Relaxed structures: Im-3m Nb(110) on C2/m In2Si2O7(110)

10 cells of Nb(110) on 3 of In2Si2O7(110), with [001] along [1-12]; the film is strained by +1.6% and −2.4% in the plane and +1.2% along its normal. The learned potential PET-MAD placed the film on the substrate, for up to three pairs of terminations. DFT then relaxed up to 6 Å on each side of the interface, with the rest of the substrate held and the rest of the film rigid, and the same atoms of each slab alone.

The interface (In24Nb50O84Si24), relaxed in r2SCAN+rVV10:
182
Lattice="3.9699 5.3919 0 -10.1425 5.3919 0 0 0 44.8" pbc="T T F"
O -0.419 2.636 6.905
O -5.857 8.028 6.905
O -1.153 8.028 6.905
O -7.497 5.769 7.127
O -2.793 5.769 7.127
O 1.911 5.769 7.127
In -3.733 4 7.59
In 0.971 4 7.59
In -4.468 9.392 7.59
Si -1.315 1.642 7.843
Si -6.753 7.034 7.843
Si -2.049 7.034 7.843
O -2.417 2.641 8.598
O -7.855 8.033 8.598
O -3.151 8.033 8.598
O -0.352 1.056 9.025
O -5.791 6.448 9.025
O -1.087 6.448 9.025
O -4.393 4.264 9.55
O 0.311 4.264 9.55
O -5.127 9.656 9.55
Si -9.973 5.473 10.206
Si -5.269 5.473 10.206
Si -0.564 5.473 10.206
In -2.939 2.989 10.662
In 1.766 2.989 10.662
In -3.673 8.381 10.662
O -6.537 4.825 10.991
O -1.833 4.825 10.991
O 2.871 4.825 10.991
O -9.076 6.442 11.166
O -4.372 6.442 11.166
O 0.332 6.442 11.166
O -1.518 2.233 12.216
O -4.106 3.912 12.222
O 0.599 3.912 12.222
O -6.957 7.625 12.216
O -2.252 7.625 12.216
O -4.84 9.304 12.222
In -7.641 5.667 12.651
In -2.937 5.667 12.651
In 1.767 5.667 12.651
Si -5.3 3.252 13.101
Si -0.596 3.252 13.101
Si -6.034 8.644 13.101
O -6.222 4.385 13.834
O -1.518 4.385 13.834
O 3.186 4.385 13.834
O 0.149 2.394 14.243
O -5.289 7.785 14.243
O -0.585 7.786 14.243
O -8.326 5.794 14.653
O -3.622 5.794 14.653
O 1.082 5.794 14.653
Si 0.894 1.535 15.385
Si -4.544 6.927 15.385
Si 0.16 6.927 15.385
In -6.907 4.512 15.835
In -2.203 4.512 15.835
In 2.501 4.512 15.835
O -0.3 0.875 16.264
O -2.888 2.554 16.27
O 1.817 2.554 16.27
O -5.738 6.267 16.264
O -1.034 6.267 16.264
O -3.622 7.946 16.27
O -5.488 3.732 17.395
O -0.784 3.732 17.395
O -8.076 5.412 17.402
O -3.371 5.412 17.402
O 1.333 5.412 17.402
O -6.222 9.124 17.395
In -1.469 1.774 17.83
In -6.907 7.166 17.83
In -2.203 7.166 17.83
Si -4.566 4.751 18.28
Si 0.138 4.751 18.28
Si -5.3 10.143 18.28
O -0.049 0.493 19.013
O -5.488 5.885 19.013
O -0.784 5.885 19.013
O -3.821 3.893 19.422
O 0.884 3.893 19.422
O -4.555 9.285 19.422
O -2.153 1.901 19.832
O -7.592 7.293 19.832
O -2.888 7.293 19.832
Si -3.076 3.034 20.564
Si 1.629 3.034 20.564
Si -3.81 8.426 20.564
In -0.734 0.619 21.015
In -6.173 6.011 21.015
In -1.469 6.011 21.015
O -4.27 2.374 21.443
O 0.434 2.374 21.443
O -6.857 4.053 21.45
O -2.153 4.053 21.45
O 2.551 4.053 21.45
O -5.004 7.766 21.443
O -1.898 1.476 22.647
O -9.459 5.259 22.649
O -0.072 5.256 22.591
O -7.329 6.905 22.571
O -2.62 6.853 22.643
O -4.755 5.253 22.674
In -5.451 3.279 22.961
In -0.757 3.289 22.978
In -6.171 8.67 23.001
Si -8.545 6.331 23.484
Si 0.82 6.279 23.504
Si -3.834 6.274 23.561
O 0.686 2.139 24.112
O -0.111 7.444 24.179
O -4.75 7.479 24.189
O 1.425 5.392 24.729
O -7.821 5.613 24.741
O -3.127 5.471 24.812
O -6.315 3.472 24.853
O -1.516 3.403 24.958
O -6.991 8.808 24.972
Si 2.504 4.71 25.703
Si -6.827 4.771 25.678
Si -2.217 4.58 25.807
In 0.077 2.307 26.141
In -1.015 7.623 26.129
In -5.392 7.769 26.212
O -0.26 0.223 26.264
O -5.569 5.559 26.3
O -1.11 5.486 26.605
O -7.716 4.359 26.979
O -3.03 4.072 27.154
O 1.724 4.498 27.154
Nb -2.417 5.743 28.536
Nb 0.359 5.723 28.483
Nb 3.164 5.673 28.46
Nb -5.272 5.765 28.464
Nb 1.175 2.995 28.626
Nb -8.131 5.708 28.596
Nb -3.272 8.353 28.561
Nb -1.609 2.911 28.652
Nb -4.384 3.097 28.651
Nb -6.217 8.302 28.895
Nb -2.633 1.664 30.929
Nb -6.269 4.332 30.885
Nb -0.661 4.37 30.9
Nb -1.464 7.061 30.939
Nb -5.163 9.768 30.949
Nb 0.158 1.644 30.963
Nb -3.462 4.396 30.952
Nb 2.138 4.381 30.966
Nb -7.156 7.029 30.986
Nb -4.271 7.048 30.964
Nb -4.467 3.022 33.279
Nb -1.644 3.022 33.279
Nb 1.179 3.022 33.279
Nb -8.127 5.718 33.279
Nb -5.304 5.718 33.279
Nb -2.482 5.718 33.279
Nb 0.341 5.718 33.279
Nb 3.163 5.718 33.279
Nb -6.142 8.414 33.279
Nb -3.319 8.414 33.279
Nb -2.639 1.673 35.651
Nb 0.184 1.673 35.651
Nb -6.299 4.369 35.651
Nb -3.476 4.369 35.651
Nb -0.654 4.369 35.651
Nb 2.169 4.369 35.651
Nb -7.136 7.065 35.651
Nb -4.314 7.065 35.651
Nb -1.491 7.065 35.651
Nb -5.151 9.761 35.651
Nb -4.47 3.019 37.897
Nb -1.648 3.019 37.897
Nb 1.175 3.019 37.897
Nb -8.13 5.715 37.897
Nb -5.308 5.715 37.897
Nb -2.485 5.715 37.897
Nb 0.337 5.715 37.897
Nb 3.16 5.715 37.897
Nb -6.145 8.411 37.897
Nb -3.323 8.411 37.897

The strained slab of Im-3m Nb(110) alone (Nb50), relaxed in r2SCAN+rVV10:
50
Lattice="3.9699 5.3919 0 -10.1425 5.3919 0 0 0 22.4" pbc="T T F"
Nb -4.478 3.005 6.584
Nb -1.656 3.005 6.584
Nb 1.167 3.005 6.584
Nb -8.139 5.701 6.584
Nb -5.316 5.701 6.584
Nb -2.494 5.701 6.584
Nb 0.329 5.701 6.584
Nb 3.152 5.701 6.584
Nb -6.154 8.397 6.584
Nb -3.331 8.397 6.584
Nb -2.647 1.659 8.83
Nb 0.175 1.659 8.83
Nb -6.307 4.354 8.83
Nb -3.485 4.354 8.83
Nb -0.662 4.354 8.83
Nb 2.16 4.354 8.83
Nb -7.145 7.05 8.83
Nb -4.322 7.05 8.83
Nb -1.5 7.05 8.83
Nb -5.16 9.746 8.83
Nb -4.475 3.007 11.198
Nb -1.653 3.007 11.198
Nb 1.17 3.007 11.198
Nb -8.135 5.702 11.198
Nb -5.313 5.702 11.198
Nb -2.49 5.702 11.198
Nb 0.332 5.702 11.198
Nb 3.155 5.702 11.198
Nb -6.15 8.399 11.198
Nb -3.328 8.399 11.198
Nb -2.648 1.658 13.57
Nb 0.175 1.658 13.57
Nb -6.308 4.354 13.57
Nb -3.485 4.354 13.57
Nb -0.663 4.354 13.57
Nb 2.16 4.354 13.57
Nb -7.145 7.05 13.57
Nb -4.323 7.05 13.57
Nb -1.5 7.05 13.57
Nb -5.16 9.745 13.57
Nb -4.479 3.004 15.816
Nb -1.656 3.004 15.816
Nb 1.166 3.004 15.816
Nb -8.139 5.7 15.816
Nb -5.316 5.7 15.816
Nb -2.494 5.7 15.816
Nb 0.329 5.7 15.816
Nb 3.151 5.7 15.816
Nb -6.154 8.396 15.816
Nb -3.332 8.396 15.816
